Relaxed surfaces of SrAc2Bi9 (P4/mmm)

Miller indices refer to the conventional cell with roughly a = 5.0 Å, c = 15.7 Å. A slab's termination, or an adsorbate's site, needn't be the most stable one. Unless it was free, the lattice is the bulk crystal's, which may come from another functional.

A (114) slab (16 Ac, 72 Bi and 8 Sr atoms), relaxed in r2SCAN+rVV10 with the first 36 atoms held:
96
Lattice="7.1117 0 0 0 41.7245 0 0 0 26.2053" pbc="T T F"
Ac 0 3.726 11.373
Bi 3.556 3.706 11.354
Ac 0 24.589 11.373
Bi 3.556 24.568 11.354
Bi 1.778 6.795 11.802
Bi 5.334 6.795 11.802
Bi 1.778 27.657 11.802
Bi 5.334 27.657 11.802
Ac 3.556 9.863 12.231
Ac 3.556 30.725 12.231
Bi 0 9.883 12.25
Bi 0 30.746 12.25
Bi 1.778 12.973 12.7
Bi 5.334 12.973 12.7
Bi 1.778 33.836 12.7
Bi 5.334 33.836 12.7
Sr 0 16.014 13.103
Bi 3.556 16.014 13.103
Sr 0 36.876 13.103
Bi 3.556 36.876 13.103
Bi 1.778 19.054 13.506
Bi 5.334 19.054 13.506
Bi 1.778 39.916 13.506
Bi 5.334 39.916 13.506
Bi 0 1.282 13.955
Ac 3.556 1.302 13.974
Bi 0 22.144 13.955
Ac 3.556 22.164 13.974
Bi 1.778 4.37 14.403
Bi 5.334 4.37 14.403
Bi 1.778 25.233 14.403
Bi 5.334 25.233 14.403
Ac 0 7.439 14.832
Ac 0 28.301 14.832
Bi 3.556 7.459 14.852
Bi 3.556 28.321 14.852
Bi 3.556 0.311 8.11
Sr 0 0.185 8.177
Bi 1.738 3.228 8.293
Bi 5.374 3.228 8.293
Bi 1.535 23.869 8.277
Bi 5.576 23.869 8.277
Bi 0 6.034 8.604
Bi 0 26.906 8.661
Ac 3.556 6.216 8.957
Bi 1.97 9.352 9.008
Bi 5.141 9.352 9.008
Ac 3.556 26.963 8.962
Bi 1.838 30.042 9.157
Bi 5.273 30.042 9.157
Bi 3.556 12.295 9.593
Bi 3.556 33.154 9.58
Ac 0 12.262 9.845
Ac 0 33.085 9.858
Bi 1.842 36.17 10.105
Bi 5.27 36.17 10.105
Bi 1.88 15.338 10.15
Bi 5.232 15.338 10.15
Bi 0 39.217 10.511
Bi 0 18.696 10.648
Bi 1.715 21.581 10.638
Bi 5.397 21.581 10.638
Sr 3.556 39.273 10.558
Sr 3.556 18.458 10.65
Bi 1.804 0.622 10.952
Bi 5.308 0.622 10.952
Bi 1.804 10.543 15.253
Bi 5.308 10.543 15.253
Sr 3.556 13.616 15.647
Bi 1.715 31.309 15.567
Bi 5.397 31.309 15.567
Bi 0 34.194 15.557
Sr 3.556 34.432 15.555
Bi 0 13.673 15.694
Bi 1.842 16.72 16.1
Bi 5.27 16.72 16.1
Bi 1.88 37.552 16.055
Bi 5.232 37.552 16.055
Ac 0 19.805 16.348
Ac 0 40.628 16.361
Bi 3.556 19.735 16.625
Bi 3.556 40.594 16.612
Bi 1.838 22.848 17.048
Bi 5.273 22.848 17.048
Bi 1.97 1.813 17.197
Bi 5.141 1.813 17.197
Ac 3.556 4.949 17.249
Ac 3.556 25.927 17.243
Bi 0 25.984 17.545
Bi 0 5.131 17.602
Bi 1.738 7.937 17.912
Bi 5.374 7.937 17.912
Bi 1.535 29.02 17.928
Bi 5.576 29.02 17.928
Sr 0 10.98 18.028
Bi 3.556 10.854 18.095

A (213) slab (10 Ac, 45 Bi and 5 Sr atoms), relaxed in r2SCAN+rVV10 with the first 18 atoms held:
60
Lattice="11.2446 0 0 -2.2489 16.6867 0 0 0 26.0845" pbc="T T F"
Bi 10.12 1.352 11.996
Bi 7.871 4.092 12.014
Bi 5.622 6.832 12.032
Bi 3.373 9.634 12.023
Bi 1.124 12.435 12.014
Bi -1.124 15.236 12.005
Bi 2.249 1.806 13.024
Sr 0 4.546 13.042
Ac 6.747 10.115 13.04
Bi 4.498 12.89 13.042
Ac 2.249 15.665 13.045
Bi 8.996 7.286 13.06
Bi 5.622 2.261 14.053
Bi 3.373 5.001 14.071
Bi 1.124 7.741 14.089
Bi -1.124 10.544 14.079
Bi 7.871 13.344 14.071
Bi 5.622 16.145 14.062
Bi 0.941 7.86 7.964
Bi -0.836 10.474 7.952
Bi 3.279 5.086 8.214
Bi 6.357 5.533 8.937
Bi 2.126 11.138 8.925
Bi -2.206 16.67 9.065
Sr 8.995 2.818 9.157
Ac 4.388 8.373 9.179
Ac -0.039 13.816 9.196
Bi 10.159 6.12 9.714
Bi 7.957 8.545 9.837
Bi 3.487 0.328 9.891
Bi 1.259 2.932 9.854
Bi 5.678 11.586 9.933
Bi 3.392 14.353 9.882
Bi 6.667 0.703 10.784
Bi 8.925 11.829 10.836
Bi 2.279 6.272 10.974
Sr 4.541 3.468 11.102
Ac -0.014 9.137 11.136
Ac 6.743 14.731 11.145
Sr 6.772 5.475 14.923
Ac 2.262 11.029 14.929
Ac -2.118 16.549 14.953
Bi 9.127 2.722 15.119
Bi 4.56 8.205 15.201
Bi 0.185 13.853 15.273
Bi 3.517 14.22 16.1
Bi 3.428 0.497 16.186
Bi 1.291 3.004 16.246
Bi 5.565 11.364 16.191
Bi 9.912 5.978 16.36
Bi 7.755 8.589 16.409
Ac 6.835 0.93 16.894
Ac 8.905 11.995 16.858
Sr 2.177 6.391 16.994
Bi -0.201 9.159 17.004
Bi 4.556 3.709 17.137
Bi 7.024 15.196 17.387
Bi 10.196 1.42 17.979
Bi 7.727 4.406 18.132
Bi 5.714 6.732 18.118

A (114) slab (8 Ac, 36 Bi and 4 Sr atoms), relaxed in r2SCAN+rVV10 with the first 20 atoms held:
48
Lattice="7.1117 0 0 0 20.8623 0 0 0 25.8023" pbc="T T F"
Bi 1.778 0.616 10.904
Bi 5.334 0.616 10.904
Ac 0 3.726 11.373
Bi 3.556 3.706 11.354
Bi 1.778 6.795 11.802
Bi 5.334 6.795 11.802
Ac 3.556 9.863 12.231
Bi 0 9.883 12.25
Bi 1.778 12.973 12.7
Bi 5.334 12.973 12.7
Sr 0 16.014 13.103
Bi 3.556 16.014 13.103
Bi 1.778 19.054 13.506
Bi 5.334 19.054 13.506
Bi 0 1.282 13.955
Ac 3.556 1.302 13.974
Bi 1.778 4.37 14.403
Bi 5.334 4.37 14.403
Ac 0 7.439 14.832
Bi 3.556 7.459 14.852
Sr 0 0.198 8.118
Bi 3.556 0.346 8.065
Bi 1.748 3.209 8.291
Bi 5.364 3.209 8.291
Bi 0 6.079 8.64
Ac 3.556 6.198 8.969
Bi 1.868 9.304 9.13
Bi 5.244 9.304 9.13
Bi 3.556 12.2 9.545
Ac 0 12.249 9.863
Bi 1.837 15.334 10.118
Bi 5.275 15.334 10.118
Bi 0 18.352 10.488
Sr 3.556 18.421 10.569
Bi 1.711 10.472 15.519
Bi 5.401 10.472 15.519
Bi 0 13.37 15.569
Sr 3.556 13.598 15.552
Bi 1.848 16.717 16.078
Bi 5.264 16.717 16.078
Ac 0 19.803 16.364
Bi 3.556 19.668 16.589
Bi 1.978 1.929 17.178
Bi 5.134 1.929 17.178
Ac 3.556 5.057 17.251
Bi 0 5.245 17.643
Bi 1.542 8.132 17.946
Bi 5.57 8.132 17.946

A (214) slab (12 Ac, 54 Bi and 6 Sr atoms), relaxed in r2SCAN+rVV10 with the first 26 atoms held:
72
Lattice="11.2446 0 0 4.4979 17.7158 0 0 0 27.4583" pbc="T T F"
Bi 8.996 8.433 11.809
Bi 5.622 17.349 11.775
Sr 11.245 5.71 12.109
Bi 7.871 14.568 12.109
Bi 2.249 2.986 12.409
Bi 10.12 11.787 12.443
Ac 4.498 0.18 12.758
Bi 12.369 9.004 12.777
Bi 3.373 6.281 13.077
Bi 11.245 15.139 13.077
Bi 5.622 3.557 13.377
Ac 13.494 12.382 13.397
Bi 7.871 0.775 13.712
Bi 4.498 9.575 13.746
Sr 6.747 6.852 14.046
Bi 14.618 15.71 14.046
Bi 8.996 4.128 14.346
Bi 5.622 12.929 14.38
Ac 11.245 1.322 14.695
Bi 7.871 10.146 14.715
Bi 10.12 7.423 15.015
Bi 6.747 16.281 15.015
Bi 12.369 4.699 15.315
Ac 8.996 13.524 15.334
Bi 3.373 1.917 15.65
Bi 11.245 10.717 15.683
Bi 14.557 14.68 8.073
Bi 15.47 17.595 8.241
Bi 5.8 11.822 8.258
Sr 9.086 2.824 8.369
Bi 7.767 9.46 8.639
Bi 10.189 6.221 8.828
Ac 6.678 15.324 9.075
Bi 9.066 12.65 9.156
Bi 12.182 3.849 9.276
Bi 3.404 1.001 9.361
Ac 11.259 9.941 9.743
Bi 10.006 16.142 9.658
Bi 2.516 7.392 9.979
Bi 12.195 13.449 10.002
Bi 6.438 1.612 10.199
Sr 4.403 4.455 10.23
Bi 3.557 10.514 10.224
Bi 5.726 7.881 10.576
Bi 7.943 5.17 10.821
Ac 13.374 16.776 10.893
Bi 4.335 13.949 11.073
Bi 10.06 2.418 11.522
Ac 6.712 11.226 11.621
Sr 2.274 7.976 15.796
Bi 10.086 16.872 15.818
Bi 12.421 14.066 16.245
Bi 4.586 5.301 16.36
Ac 6.822 2.394 16.549
Bi 3.536 11.14 16.828
Bi 8.069 5.732 17.221
Bi 5.58 8.491 17.165
Ac 4.548 14.662 17.187
Bi 13.712 17.584 17.338
Bi 10.089 3.012 17.735
Bi 6.795 11.801 17.668
Sr 9.111 9.096 17.824
Bi 1.28 0.195 17.998
Bi 11.411 6.392 18.244
Ac 2.263 3.575 18.302
Bi 7.776 14.902 18.407
Bi 10.07 12.396 18.639
Bi 4.435 0.826 18.779
Bi 12.63 9.66 18.764
Ac 11.05 15.758 18.762
Bi 3.337 7.028 19.001
Bi 13.316 12.823 19.172

A (112) slab (8 Ac, 36 Bi and 4 Sr atoms), relaxed in r2SCAN+rVV10 with the first 20 atoms held:
48
Lattice="7.1117 0 0 0 16.8376 0 0 0 28.1363" pbc="T T F"
Ac 0 6.213 11.639
Bi 3.556 6.238 11.65
Bi 1.778 3.162 12.179
Bi 5.334 3.162 12.179
Bi 0 0.086 12.707
Ac 3.556 0.111 12.718
Bi 1.778 13.846 13.234
Bi 5.334 13.846 13.234
Sr 0 10.83 13.79
Bi 3.556 10.83 13.79
Bi 1.778 7.814 14.346
Bi 5.334 7.814 14.346
Bi 0 4.736 14.874
Ac 3.556 4.711 14.862
Bi 1.778 1.66 15.402
Bi 5.334 1.66 15.402
Ac 0 15.447 15.942
Bi 3.556 15.422 15.93
Bi 1.778 12.344 16.457
Bi 5.334 12.344 16.457
Bi 2.007 10.714 8.123
Bi 5.105 10.714 8.123
Bi 0 7.399 8.297
Ac 3.556 7.533 8.604
Bi 1.704 4.615 8.826
Bi 5.407 4.615 8.826
Bi 3.556 1.612 9.457
Ac 0 1.679 9.68
Bi 1.798 15.471 9.917
Bi 5.314 15.471 9.917
Bi 0 12.693 10.356
Sr 3.556 12.544 10.644
Bi 1.789 9.381 10.982
Bi 5.323 9.381 10.982
Sr 3.556 9.258 16.914
Bi 0 9.244 16.993
Bi 1.872 6.17 17.749
Bi 5.24 6.17 17.749
Ac 0 3.074 17.943
Bi 3.556 3.189 18.245
Bi 1.751 0.121 18.731
Bi 5.36 0.121 18.731
Ac 3.556 13.913 18.954
Bi 0 13.967 19.231
Bi 1.774 10.846 19.614
Bi 5.338 10.846 19.614
Sr 0 7.923 20.056
Bi 3.556 8.056 20.134

A (214) slab (12 Ac, 54 Bi and 6 Sr atoms), relaxed in r2SCAN+rVV10 with the first 26 atoms held:
72
Lattice="11.2446 0 0 4.4979 17.7158 0 0 0 27.4245" pbc="T T F"
Sr 2.249 2.284 11.775
Bi 10.12 11.142 11.775
Bi 12.369 8.361 12.109
Bi 8.996 17.276 12.075
Bi 3.373 5.579 12.443
Ac 11.245 14.47 12.424
Bi 5.622 2.855 12.744
Bi 13.494 11.713 12.744
Bi 7.871 0.131 13.044
Ac 4.498 8.956 13.063
Bi 6.747 6.15 13.412
Bi 14.618 15.065 13.378
Sr 8.996 3.426 13.712
Bi 5.622 12.284 13.712
Bi 11.245 0.702 14.012
Bi 7.871 9.503 14.046
Bi 10.12 6.72 14.381
Ac 6.747 15.611 14.361
Bi 1.124 3.997 14.681
Bi 8.996 12.855 14.681
Bi 3.373 1.273 14.981
Ac 11.245 10.098 15.001
Bi 2.249 7.291 15.35
Bi 10.12 16.207 15.316
Sr 4.498 4.568 15.65
Bi 12.369 13.426 15.65
Sr 4.702 17.497 8.181
Bi 6.829 14.844 8.412
Bi 1.132 3.112 8.531
Bi 10.115 6.015 8.48
Bi 11.05 8.969 8.693
Bi 3.429 0.91 8.805
Ac 8.938 12.076 8.824
Bi 10.094 15.377 9.099
Bi 12.261 12.823 9.336
Ac 2.24 6.582 9.418
Bi 4.6 3.829 9.53
Bi 3.345 9.957 9.756
Sr 6.74 0.977 9.915
Bi 13.364 15.908 9.921
Bi 5.603 7.269 9.99
Bi 7.651 4.487 10.386
Bi 6.508 10.412 10.628
Ac 4.412 13.306 10.556
Bi 10.153 1.761 10.693
Bi 5.649 16.69 11.222
Ac 8.877 7.851 11.256
Bi 11.165 5.074 11.451
Bi 7.851 13.807 11.516
Bi 6.805 1.91 16.027
Bi 3.4 10.676 15.997
Ac 13.531 16.721 16.158
Bi 5.732 7.73 16.571
Bi 4.635 14.052 16.734
Ac 6.839 11.21 16.842
Bi 7.808 5.161 16.907
Bi 10.181 2.233 17.207
Bi 8.961 8.352 17.262
Sr 11.348 5.692 17.505
Bi 5.514 17.387 17.539
Bi 8.07 14.491 17.686
Bi 2.32 2.885 17.942
Ac 4.604 0.172 18.02
Bi 10.13 11.87 18.044
Bi 12.361 9.092 18.302
Bi 3.61 6.092 18.571
Ac 13.46 12.508 18.61
Bi 11.357 15.292 18.686
Bi 5.634 3.637 18.79
Bi 4.218 9.376 18.918
Bi 8.171 0.629 19.221
Bi 14.614 15.972 19.513

A (214) slab (12 Ac, 54 Bi and 6 Sr atoms), relaxed in r2SCAN+rVV10 with the first 28 atoms held:
72
Lattice="11.2446 0 0 4.4979 17.7158 0 0 0 27.1244" pbc="T T F"
Bi 7.871 13.923 11.441
Bi 11.245 5.008 11.475
Sr 2.249 2.284 11.775
Bi 10.12 11.142 11.775
Bi 12.369 8.361 12.109
Bi 8.996 17.276 12.075
Bi 3.373 5.579 12.443
Ac 11.245 14.47 12.424
Bi 5.622 2.855 12.744
Bi 13.494 11.713 12.744
Bi 7.871 0.131 13.044
Ac 4.498 8.956 13.063
Bi 6.747 6.15 13.412
Bi 14.618 15.065 13.378
Sr 8.996 3.426 13.712
Bi 5.622 12.284 13.712
Bi 11.245 0.702 14.012
Bi 7.871 9.503 14.046
Bi 10.12 6.72 14.381
Ac 6.747 15.611 14.361
Bi 1.124 3.997 14.681
Bi 8.996 12.855 14.681
Bi 3.373 1.273 14.981
Ac 11.245 10.098 15.001
Bi 2.249 7.291 15.35
Bi 10.12 16.207 15.316
Sr 4.498 4.568 15.65
Bi 12.369 13.426 15.65
Bi 7.967 8.589 7.955
Bi 9.871 6.176 8.221
Sr 4.688 17.494 8.175
Bi 6.843 14.81 8.377
Bi 1.13 3.148 8.536
Bi 3.343 0.872 8.847
Bi 11.205 9.312 8.81
Ac 8.956 12.064 8.807
Bi 10.048 15.523 9.136
Ac 2.166 6.625 9.408
Bi 12.332 12.709 9.355
Bi 4.566 3.956 9.572
Bi 3.216 10.057 9.78
Bi 13.269 15.961 9.84
Sr 6.699 1.122 9.907
Bi 5.734 7.183 9.939
Bi 7.876 4.579 10.198
Ac 4.385 13.392 10.559
Bi 10.155 1.79 10.655
Bi 6.635 10.545 10.805
Bi 5.591 16.735 11.244
Ac 8.958 7.814 11.282
Bi 3.366 10.771 15.998
Bi 6.858 1.849 16.065
Ac 13.603 16.713 16.198
Bi 5.598 7.833 16.571
Bi 7.74 5.275 16.839
Ac 6.827 11.288 16.853
Bi 4.822 14.185 16.878
Bi 10.395 2.326 17.071
Bi 8.824 8.381 17.221
Bi 5.639 17.386 17.4
Sr 11.278 5.83 17.495
Bi 7.957 14.59 17.72
Ac 4.535 0.229 18.017
Bi 2.313 3.076 18.047
Bi 10.275 11.916 18.006
Bi 12.232 9.361 18.394
Bi 3.457 6.141 18.574
Ac 13.503 12.709 18.647
Bi 5.544 3.769 18.824
Bi 4.133 9.521 18.918
Bi 11.609 15.792 18.917
Bi 7.953 1.026 18.983

A (112) slab (8 Ac, 36 Bi and 4 Sr atoms), relaxed in r2SCAN+rVV10 with the first 20 atoms held:
48
Lattice="7.1117 0 0 0 16.8376 0 0 0 28.177" pbc="T T F"
Bi 1.778 4.664 11.663
Bi 5.334 4.664 11.663
Ac 0 1.613 12.203
Bi 3.556 1.588 12.191
Bi 1.778 15.348 12.718
Bi 5.334 15.348 12.718
Bi 0 12.332 13.275
Sr 3.556 12.332 13.275
Bi 1.778 9.316 13.831
Bi 5.334 9.316 13.831
Ac 0 6.213 14.346
Bi 3.556 6.238 14.358
Bi 1.778 3.162 14.886
Bi 5.334 3.162 14.886
Bi 0 0.086 15.414
Ac 3.556 0.111 15.426
Bi 1.778 13.846 15.942
Bi 5.334 13.846 15.942
Sr 0 10.83 16.498
Bi 3.556 10.83 16.498
Bi 3.556 9.176 7.909
Ac 0 9.034 8.242
Bi 1.811 6.158 8.399
Bi 5.3 6.158 8.399
Bi 0 3.181 8.93
Ac 3.556 3.227 9.16
Bi 1.775 0.093 9.443
Bi 5.337 0.093 9.443
Bi 3.556 14.098 10.002
Sr 0 13.943 10.121
Bi 1.886 10.959 10.421
Bi 5.226 10.959 10.421
Ac 3.556 7.802 11.165
Bi 0 7.792 11.295
Bi 1.803 7.783 17.185
Bi 5.309 7.783 17.185
Ac 3.556 4.593 17.49
Bi 0 4.472 17.696
Bi 1.834 1.616 18.262
Bi 5.278 1.616 18.262
Ac 0 15.464 18.451
Bi 3.556 15.563 18.712
Bi 1.659 12.458 19.231
Bi 5.452 12.458 19.231
Sr 3.556 9.636 19.663
Bi 0 9.697 19.772
Bi 2.01 6.52 20.059
Bi 5.102 6.52 20.059

A (215) slab (12 Ac, 54 Bi and 6 Sr atoms), relaxed in r2SCAN+rVV10 with the first 26 atoms held:
72
Lattice="11.2446 0 0 0 18.957 0 0 0 26.624" pbc="T T F"
Bi 1.124 5.992 11.482
Bi 1.124 15.417 11.521
Sr 2.249 9.338 11.81
Bi 2.249 18.816 11.81
Bi 3.373 3.259 12.099
Bi 3.373 12.684 12.139
Bi 4.498 6.659 12.387
Ac 4.498 16.107 12.41
Bi 5.622 0.526 12.715
Bi 5.622 10.005 12.715
Ac 6.747 3.903 13.021
Bi 6.747 13.351 13.044
Bi 7.871 7.326 13.292
Bi 7.871 16.751 13.332
Bi 8.996 1.193 13.621
Sr 8.996 10.672 13.621
Bi 10.12 4.593 13.91
Bi 10.12 14.018 13.949
Bi 0 7.993 14.198
Ac 0 17.441 14.22
Bi 1.124 1.86 14.526
Bi 1.124 11.339 14.526
Ac 2.249 5.237 14.832
Bi 2.249 14.685 14.854
Bi 3.373 8.66 15.103
Bi 3.373 18.085 15.142
Bi 10.284 12.73 8.194
Sr 0.137 6.149 8.347
Bi 0.043 15.618 8.33
Bi 1.256 9.515 8.463
Bi 1.088 0.244 8.636
Bi 1.992 3.183 8.572
Ac 2.409 13.168 9.026
Bi 3.575 16.638 9.033
Bi 3.298 7.194 9.206
Bi 4.846 10.713 9.515
Ac 4.522 1.149 9.612
Bi 5.732 4.536 9.642
Bi 5.704 14.077 9.573
Bi 6.729 17.424 9.892
Sr 6.74 7.896 10.106
Bi 7.912 1.907 10.189
Bi 7.873 11.369 10.23
Bi 8.811 5.092 10.404
Bi 10.241 8.725 10.55
Bi 9.981 18.296 10.724
Ac 8.914 14.82 10.762
Bi 11.227 12.082 11.241
Ac 11.24 2.597 11.361
Sr 4.518 11.976 15.248
Bi 4.556 2.562 15.508
Bi 5.662 5.821 15.785
Ac 6.742 18.716 15.873
Bi 5.693 15.229 15.984
Bi 6.821 9.327 16.115
Bi 7.989 3.052 16.43
Ac 9.114 6.482 16.451
Bi 7.791 12.715 16.509
Bi 8.926 15.942 16.576
Bi 10.275 9.848 16.867
Bi 10.053 0.504 16.989
Sr 0.069 13.31 17.129
Bi 0.004 3.868 17.352
Ac 2.187 1.201 17.585
Bi 1.086 16.721 17.594
Bi 1.045 7.097 17.72
Bi 2.364 10.687 17.833
Ac 4.315 7.867 18.136
Bi 3.582 13.812 18.092
Bi 3.243 4.549 18.209
Bi 4.19 17.104 18.187
Bi 5.524 11.329 18.557

A (112) slab (8 Ac, 36 Bi and 4 Sr atoms), relaxed in r2SCAN+rVV10:
48
Lattice="7.1117 0 0 0 16.8376 0 0 0 28.6925" pbc="T T F"
Bi 1.43 5.776 8.123
Bi 0.03 2.918 8.328
Ac 3.609 2.896 8.778
Bi 5.399 16.728 8.977
Bi 1.769 16.759 9.013
Bi 3.442 13.844 9.638
Sr 6.994 13.789 9.607
Bi 5.149 10.725 10.069
Bi 1.913 10.899 10.137
Bi 6.986 7.626 10.167
Ac 3.43 7.633 10.576
Bi 5.401 4.744 11.022
Bi 1.82 4.612 11.091
Ac 0.051 1.614 11.691
Bi 3.625 1.532 11.842
Bi 1.798 15.27 12.195
Bi 5.42 15.389 12.271
Bi 0.118 12.396 12.689
Bi 5.363 9.35 13.017
Sr 3.651 12.396 12.956
Bi 1.887 9.317 13.173
Ac 0.005 6.263 13.668
Bi 3.572 6.227 13.785
Bi 5.358 3.15 14.325
Bi 1.802 3.174 14.367
Bi 0.016 0.097 14.908
Ac 3.56 0.062 15.025
Bi 5.443 13.845 15.519
Sr 0.095 10.766 15.737
Bi 1.807 13.812 15.676
Bi 3.674 10.765 16.004
Bi 1.864 7.773 16.422
Bi 5.354 7.892 16.497
Bi 0.07 4.793 16.85
Ac 3.607 4.71 17.001
Bi 5.376 1.712 17.602
Bi 1.845 1.58 17.671
Ac 6.985 15.529 18.117
Bi 3.43 15.536 18.526
Bi 5.469 12.262 18.555
Bi 1.593 12.437 18.624
Bi 6.998 9.318 19.054
Sr 3.438 9.373 19.086
Bi 1.843 6.434 19.715
Bi 5.325 6.403 19.68
Ac 0.053 3.428 19.914
Bi 3.586 3.406 20.365
Bi 4.986 0.548 20.569

A (112) slab (12 Ac, 54 Bi and 6 Sr atoms), relaxed in r2SCAN+rVV10:
72
Lattice="7.1117 0 0 0 16.8376 0 0 0 35.1387" pbc="T T F"
Bi 1.416 5.924 8.188
Bi 7.054 3.094 8.412
Ac 3.509 2.967 8.777
Bi 1.726 16.769 8.985
Bi 5.407 16.82 8.992
Bi 3.468 13.824 9.549
Sr 7.022 13.807 9.537
Bi 1.863 10.898 10.05
Bi 5.262 10.789 10.05
Bi 7.072 7.773 10.304
Ac 3.499 7.758 10.677
Bi 1.788 4.715 11.12
Bi 5.327 4.715 11.083
Ac 0.013 1.66 11.717
Bi 3.58 1.599 11.802
Bi 1.807 15.329 12.074
Bi 5.404 15.374 12.148
Bi 0.062 12.337 12.638
Sr 3.609 12.357 12.828
Bi 1.793 9.347 13.249
Bi 5.357 9.355 13.207
Ac 7.09 6.241 13.718
Bi 3.547 6.247 13.817
Bi 1.83 3.194 14.386
Bi 5.376 3.164 14.434
Bi 0.052 0.034 14.861
Ac 3.604 0.064 14.871
Bi 1.79 13.873 15.379
Bi 5.385 13.862 15.384
Sr 0.023 10.878 15.865
Bi 3.576 10.821 16.038
Bi 1.794 7.86 16.462
Bi 5.356 7.879 16.467
Bi 0.029 4.811 17.019
Ac 3.585 4.779 17.054
Bi 5.38 1.695 17.537
Bi 1.825 1.625 17.601
Bi 3.585 15.347 18.12
Ac 0.029 15.379 18.085
Bi 1.8 12.279 18.671
Bi 5.35 12.298 18.677
Bi 0.02 9.337 19.101
Sr 3.578 9.28 19.274
Bi 1.829 6.296 19.755
Bi 5.346 6.285 19.76
Ac 0.048 3.257 20.268
Bi 3.608 3.287 20.277
Bi 1.82 0.157 20.704
Bi 5.386 0.126 20.752
Bi 7.103 13.911 21.322
Ac 3.534 13.917 21.42
Bi 1.801 10.803 21.932
Bi 5.349 10.811 21.89
Sr 0.054 7.801 22.311
Bi 3.618 7.821 22.501
Bi 1.849 4.784 22.991
Bi 5.363 4.829 23.064
Bi 0.024 1.722 23.337
Ac 3.569 1.66 23.421
Bi 5.344 15.443 24.019
Bi 1.771 15.443 24.056
Ac 7.055 12.4 24.462
Bi 3.516 12.385 24.834
Bi 5.419 9.26 25.089
Bi 1.706 9.369 25.089
Bi 7.024 6.334 25.59
Sr 3.466 6.351 25.602
Bi 1.851 3.338 26.147
Bi 5.281 3.389 26.153
Ac 7.065 0.353 26.362
Bi 3.498 0.226 26.727
Bi 4.972 14.234 26.951

A (213) slab (10 Ac, 45 Bi and 5 Sr atoms), relaxed in r2SCAN+rVV10 with the first 24 atoms held:
60
Lattice="11.2446 0 0 -2.2489 16.6867 0 0 0 25.0924" pbc="T T F"
Bi 5.622 2.273 11.004
Bi 3.373 5.013 11.022
Bi 1.124 7.816 11.012
Bi -1.124 10.617 11.004
Bi 7.871 13.417 10.995
Bi 5.622 16.22 10.985
Sr 8.996 2.728 12.032
Ac 4.498 8.296 12.029
Bi 2.249 11.071 12.032
Ac 0 13.846 12.035
Bi 8.996 16.675 12.014
Bi 6.747 5.468 12.05
Bi 3.373 0.442 13.042
Bi 1.124 3.183 13.06
Bi 10.12 5.923 13.079
Bi 7.871 8.725 13.069
Bi 5.622 11.526 13.06
Bi 3.373 14.327 13.052
Bi 6.747 0.897 14.071
Sr 4.498 3.637 14.089
Bi 2.249 6.377 14.107
Ac 0 9.205 14.086
Bi 8.996 11.981 14.089
Ac 6.747 14.756 14.091
Bi 6.818 14.796 7.909
Bi 4.581 3.762 8.031
Bi 0.015 9.248 7.975
Sr 6.72 0.865 8.139
Ac 2.272 6.507 8.25
Ac 9.094 12.058 8.22
Bi 5.61 7.109 8.826
Bi 3.357 9.74 8.892
Bi 1.195 12.644 8.853
Bi -0.92 15.243 8.862
Bi 10.115 0.952 9.044
Bi 7.62 4.187 9.057
Bi 6.599 10.106 9.756
Bi -0.14 4.5 9.867
Bi 2.159 15.652 9.893
Sr 2.23 1.825 10.04
Ac 8.962 7.403 10.101
Ac 4.529 12.948 10.1
Bi 7.785 4.129 15.355
Bi 3.222 9.562 15.444
Bi 1.036 12.309 15.432
Bi 9.992 1.174 15.456
Bi 5.52 6.702 15.461
Bi -1.282 15.149 15.477
Ac 6.803 10.127 15.932
Ac 2.297 15.692 15.912
Bi 2.107 1.684 15.966
Sr 0.087 4.566 16.039
Bi 9.01 7.233 16.077
Bi 4.475 12.807 16.094
Bi 5.767 2.459 17.13
Bi 3.74 4.716 17.221
Bi 0.929 8.116 17.271
Bi -0.896 10.552 17.278
Bi 7.698 13.601 17.258
Bi 5.831 16.041 17.269

A (101) slab (12 Ac, 54 Bi and 6 Sr atoms), relaxed in r2SCAN+rVV10:
72
Lattice="10.0575 0 0 0 16.0691 0 0 0 30.1285" pbc="T T F"
Bi 2.514 7.282 8.115
Bi 2.514 15.699 8.115
Bi 0.206 1.685 8.809
Bi 4.822 1.685 8.809
Ac 0.043 9.839 9.056
Ac 4.985 9.839 9.056
Bi 7.543 12.08 9.162
Bi 2.514 4.274 9.279
Bi 2.514 12.267 9.32
Bi 7.543 4.236 9.39
Bi 5.086 6.351 9.955
Bi 10 6.351 9.955
Sr 5.156 14.335 10.241
Sr 9.93 14.335 10.241
Bi 7.543 1.017 10.703
Bi 2.514 0.758 11.03
Bi 7.543 8.711 11.019
Bi 2.514 8.845 11.065
Ac 0.085 3.347 11.955
Ac 4.944 3.347 11.955
Bi 5.162 11.384 12.059
Bi 9.924 11.384 12.059
Bi 7.543 5.639 12.329
Bi 2.514 5.756 12.601
Bi 2.514 13.733 12.634
Bi 7.543 14.015 12.736
Bi 5.065 0.058 13.431
Bi 10.021 0.058 13.431
Ac 5.043 8.057 13.384
Ac 10.043 8.057 13.384
Bi 2.514 10.608 14.025
Bi 7.543 2.532 14.331
Bi 7.543 10.558 14.335
Bi 2.514 2.581 14.395
Bi 0 4.887 15.064
Bi 5.029 4.887 15.064
Sr 0 12.922 15.064
Sr 5.029 12.922 15.064
Bi 7.543 7.193 15.734
Bi 2.514 7.242 15.797
Bi 2.514 15.285 15.794
Bi 7.543 15.236 16.104
Ac 0.014 1.717 16.744
Ac 5.014 1.717 16.744
Bi 0.037 9.716 16.698
Bi 4.992 9.716 16.698
Bi 2.514 11.829 17.392
Bi 7.543 4.018 17.527
Bi 7.543 12.11 17.495
Bi 2.514 4.135 17.8
Bi 0.134 14.459 18.069
Bi 4.895 14.459 18.069
Ac 5.114 6.427 18.173
Ac 9.972 6.427 18.173
Bi 7.543 0.93 19.063
Bi 2.514 1.063 19.11
Bi 7.543 9.017 19.099
Bi 2.514 8.757 19.426
Sr 0.127 11.508 19.887
Sr 4.901 11.508 19.887
Bi 0.057 3.423 20.174
Bi 4.971 3.423 20.174
Bi 2.514 5.539 20.738
Bi 7.543 5.5 20.849
Bi 7.543 13.576 20.808
Bi 2.514 13.764 20.967
Ac 5.072 16.004 21.073
Ac 10.014 16.004 21.073
Bi 5.235 8.089 21.319
Bi 9.851 8.089 21.319
Bi 7.543 2.492 22.013
Bi 7.543 10.144 22.014
